Relaxed structures: I4/m Ti5Se4(100) on F-43m ZnSe(110)

2 cells of Ti5Se4(100) on 3 of ZnSe(110), with [001] along [1-1-2]; the film is strained by +1.2% and −0.8% in the plane and −0.4% along its normal. The learned potential PET-MAD placed the film on the substrate, for up to three pairs of terminations. DFT then relaxed up to 6 Å on each side of the interface, with the rest of the substrate held and the rest of the film rigid, and the same atoms of each slab alone.

The interface (54 Se, 30 Ti and 30 Zn atoms), relaxed in r2SCAN+rVV10:
114
Lattice="3.9914 5.6447 0 -7.9828 5.6447 0 0 0 50.4" pbc="T T F"
Se -3.995 4.356 7.612
Se -0.003 4.356 7.612
Se -3.995 10.001 7.612
Zn -2 3.236 8.245
Zn 1.991 3.236 8.245
Zn -2 8.88 8.245
Zn -3.991 5.633 9.681
Zn 0.001 5.633 9.681
Zn -3.991 11.277 9.681
Se -5.988 7.052 9.782
Se -1.996 7.052 9.782
Se 1.995 7.052 9.782
Se -3.991 4.252 11.737
Se 0 4.252 11.737
Se -3.991 9.897 11.737
Zn -1.994 2.833 11.781
Zn 1.997 2.833 11.781
Zn -1.994 8.478 11.781
Zn 0 0 13.751
Se -1.996 1.411 13.751
Zn -3.991 5.645 13.751
Zn 0 5.645 13.751
Se -5.987 7.056 13.751
Se -1.996 7.056 13.751
Zn -1.996 2.822 15.746
Zn 1.996 2.822 15.746
Se -3.991 4.234 15.746
Se 0 4.234 15.746
Zn -1.996 8.467 15.746
Se -3.991 9.878 15.746
Zn 0 0 17.742
Se -1.996 1.411 17.742
Zn -3.991 5.645 17.742
Zn 0 5.645 17.742
Se -5.987 7.056 17.742
Se -1.996 7.056 17.742
Zn -1.996 2.822 19.738
Zn 1.996 2.822 19.738
Se -3.991 4.234 19.738
Se 0 4.234 19.738
Zn -1.996 8.467 19.738
Se -3.991 9.878 19.738
Zn -4.013 5.698 21.681
Zn -0.011 5.653 21.708
Se 2.007 7.017 21.659
Se -6 7.103 21.785
Se -1.998 7.093 21.786
Zn -3.964 11.262 21.767
Zn -2.025 2.842 23.577
Se -4.027 4.244 23.645
Se 0.007 4.178 23.666
Se -3.987 9.926 23.832
Zn -5.935 8.46 23.869
Zn -2.03 8.453 23.883
Zn -3.9 5.986 25.249
Zn -0.078 5.98 25.201
Se -2.15 1.614 25.582
Zn -0.152 0.238 25.724
Se -5.912 7.067 25.916
Se -1.985 7.152 25.968
Se 1.726 4.717 27.963
Se -0.368 1.915 28.143
Ti -5.892 7.923 28.64
Ti -3.879 10.788 28.763
Ti -0.235 4.029 29.49
Ti 1.693 6.746 29.526
Se -5.656 5.691 29.941
Se -3.702 8.492 29.909
Ti 0.198 1.563 30.644
Ti 2.153 4.345 30.59
Se -2.014 3.098 31.132
Se -0.04 5.923 31.174
Ti -5.229 7.49 31.799
Ti -3.245 10.302 31.772
Ti 0.143 3.669 32.456
Ti 2.136 6.52 32.465
Se -3.285 6.105 32.783
Se -1.294 8.932 32.778
Se 0.661 1.195 33.214
Se 2.654 4.028 33.194
Ti -2.795 3.641 33.526
Ti -0.807 6.468 33.542
Ti -5.363 5.461 34.162
Ti -3.367 8.283 34.162
Se -0.673 4.254 34.842
Se 1.323 7.077 34.842
Ti -2.823 5.779 35.401
Ti -0.827 8.601 35.401
Se -4.972 7.303 35.962
Se -2.976 10.125 35.962
Ti -2.276 3.276 36.64
Ti -0.28 6.099 36.64
Ti -4.829 5.083 37.277
Ti -2.833 7.905 37.277
Se -0.29 1.871 37.547
Se 1.705 4.694 37.547
Se -2.354 5.447 38.023
Se -0.359 8.27 38.023
Ti -5.779 7.87 38.326
Ti -3.783 10.692 38.326
Ti -0.392 4.06 38.949
Ti 1.604 6.882 38.949
Se -5.609 5.632 39.662
Se -3.614 8.455 39.662
Ti 0.176 1.539 40.152
Ti 2.172 4.362 40.152
Se -1.973 3.062 40.782
Se 0.022 5.884 40.782
Ti -5.411 7.61 41.294
Ti -3.415 10.432 41.294
Ti 0.282 3.587 41.897
Ti 2.277 6.409 41.897
Se 0.634 1.22 42.827
Se 2.63 4.042 42.827

The strained slab of I4/m Ti5Se4(100) alone (24 Se and 30 Ti atoms), relaxed in r2SCAN+rVV10:
54
Lattice="3.9914 5.6447 0 -7.9828 5.6447 0 0 0 28" pbc="T T F"
Se -0.303 1.88 6.574
Se 1.693 4.702 6.574
Ti -5.928 7.974 7.46
Ti -3.932 10.796 7.46
Ti -0.264 3.969 8.096
Ti 1.732 6.792 8.096
Se -5.674 5.678 8.596
Se -3.678 8.5 8.596
Ti 0.152 1.558 9.215
Ti 2.148 4.38 9.215
Se -2.039 3.107 9.731
Se -0.043 5.93 9.731
Ti -5.241 7.489 10.424
Ti -3.245 10.311 10.424
Ti 0.119 3.698 11.045
Ti 2.115 6.52 11.045
Se -3.291 6.111 11.388
Se -1.295 8.933 11.388
Se 0.639 1.215 11.807
Se 2.635 4.037 11.807
Ti -2.811 3.652 12.131
Ti -0.815 6.475 12.131
Ti -5.372 5.467 12.761
Ti -3.376 8.289 12.761
Se -0.681 4.26 13.441
Se 1.314 7.083 13.441
Ti -2.832 5.785 14
Ti -0.836 8.607 14
Se -4.98 7.309 14.561
Se -2.985 10.131 14.561
Ti -2.285 3.282 15.239
Ti -0.289 6.105 15.239
Ti -4.837 5.089 15.877
Ti -2.842 7.911 15.877
Se -0.299 1.877 16.146
Se 1.697 4.7 16.146
Se -2.363 5.453 16.622
Se -0.367 8.276 16.622
Ti -5.787 7.876 16.925
Ti -3.792 10.698 16.925
Ti -0.4 4.066 17.548
Ti 1.596 6.888 17.548
Se -5.618 5.638 18.261
Se -3.622 8.461 18.261
Ti 0.168 1.545 18.75
Ti 2.163 4.368 18.75
Se -1.982 3.068 19.381
Se 0.014 5.89 19.381
Ti -5.42 7.616 19.893
Ti -3.424 10.438 19.893
Ti 0.273 3.593 20.496
Ti 2.269 6.415 20.496
Se 0.626 1.226 21.426
Se 2.621 4.048 21.426
